Relaxed surfaces of Pr3NiTe (P21/m)

Miller indices refer to the conventional cell with roughly a = 8.3 Å, b = 4.1 Å, c = 8.9 Å, beta = 104.6°. A slab's termination, or an adsorbate's site, needn't be the most stable one. Unless it was free, the lattice is the bulk crystal's, which may come from another functional.

A (10-1) slab (4 Ni, 12 Pr and 4 Te atoms), relaxed in r2SCAN+rVV10:
20
Lattice="4.1026 0 0 0 10.5274 0 0 0 26.9285" pbc="T T F"
Te 3.077 7.375 7.891
Pr 3.077 1.904 8.078
Pr 1.026 5.032 8.688
Pr 1.026 9.383 9.193
Ni 1.026 2.075 9.833
Ni 3.077 3.692 10.207
Pr 3.077 6.879 11.187
Pr 3.077 0.889 11.573
Pr 1.026 3.9 12.162
Te 1.026 9.058 12.48
Te 3.077 2.575 14.448
Pr 3.077 7.732 14.766
Pr 1.026 0.216 15.356
Pr 1.026 4.753 15.742
Ni 1.026 7.941 16.721
Ni 3.077 9.557 17.096
Pr 3.077 2.249 17.736
Pr 3.077 6.6 18.241
Pr 1.026 9.728 18.85
Te 1.026 4.257 19.038

A (10-2) slab (6 Ni, 18 Pr and 6 Te atoms), relaxed in r2SCAN+rVV10:
30
Lattice="4.1026 0 0 0 16.6497 0 0 0 28.9934" pbc="T T F"
Pr 3.077 8.125 7.938
Pr 1.026 5.033 7.987
Ni 1.026 7.423 9.565
Pr 1.026 10.727 9.794
Te 3.077 13.19 9.989
Te 1.026 3.3 10.616
Ni 3.077 8.852 10.603
Pr 3.077 5.856 10.892
Pr 1.026 14.563 11.977
Pr 3.077 1.278 12.191
Pr 1.026 8.37 12.535
Pr 3.077 11.465 12.825
Ni 1.026 0.655 14.015
Pr 1.026 3.772 13.988
Te 3.077 6.302 14.159
Te 1.026 12.968 14.834
Ni 3.077 1.965 14.979
Pr 3.077 15.499 15.005
Pr 1.026 7.806 16.168
Pr 3.077 10.9 16.459
Pr 1.026 1.343 16.802
Pr 3.077 4.708 17.017
Pr 1.026 13.414 18.102
Ni 1.026 10.419 18.39
Te 3.077 15.97 18.378
Te 1.026 6.08 19.004
Pr 3.077 8.543 19.199
Ni 3.077 11.848 19.429
Pr 3.077 14.238 21.006
Pr 1.026 11.146 21.055

A (001) slab (4 Ni, 12 Pr and 4 Te atoms), relaxed in r2SCAN+rVV10:
20
Lattice="4.1026 0 0 0 8.197 0 0 0 31.792" pbc="T T F"
Pr 3.077 7.658 7.955
Te 3.077 4.804 9.289
Pr 1.026 2.217 9.467
Ni 3.077 0.673 10.585
Pr 1.026 6.902 10.835
Ni 1.026 1.388 12.222
Pr 3.077 3.411 12.351
Pr 3.077 8.16 13.609
Te 1.026 5.494 13.836
Pr 1.026 2.579 15.427
Pr 3.077 5.618 16.365
Te 3.077 2.703 17.956
Pr 1.026 0.037 18.183
Pr 1.026 4.786 19.441
Ni 3.077 6.809 19.57
Pr 3.077 1.295 20.957
Ni 1.026 7.524 21.207
Pr 3.077 5.98 22.325
Te 1.026 3.393 22.503
Pr 1.026 0.539 23.837

A (20-1) slab (6 Ni, 18 Pr and 6 Te atoms), relaxed in r2SCAN+rVV10:
30
Lattice="4.1026 0 0 0 17.6665 0 0 0 27.8753" pbc="T T F"
Pr 1.026 5.285 7.948
Pr 3.077 2.254 8.523
Pr 3.077 8.109 9.464
Ni 3.077 4.984 9.698
Te 1.026 10.549 9.864
Ni 1.026 3.313 9.991
Te 3.077 15.168 10.095
Pr 1.026 17.514 10.605
Pr 1.026 5.749 11.544
Pr 1.026 13.243 11.62
Pr 3.077 2.674 12.042
Pr 3.077 10.118 12.456
Pr 3.077 15.995 13.306
Ni 3.077 12.576 13.719
Te 1.026 0.832 13.752
Te 3.077 5.284 14.123
Ni 1.026 11.207 14.156
Pr 1.026 7.788 14.569
Pr 1.026 13.665 15.42
Pr 1.026 3.442 15.833
Pr 3.077 0.367 16.331
Pr 3.077 10.54 16.255
Pr 3.077 6.268 17.27
Te 1.026 8.615 17.78
Ni 3.077 2.803 17.884
Te 3.077 13.234 18.011
Ni 1.026 1.132 18.177
Pr 1.026 15.674 18.411
Pr 1.026 3.862 19.352
Pr 3.077 0.831 19.927
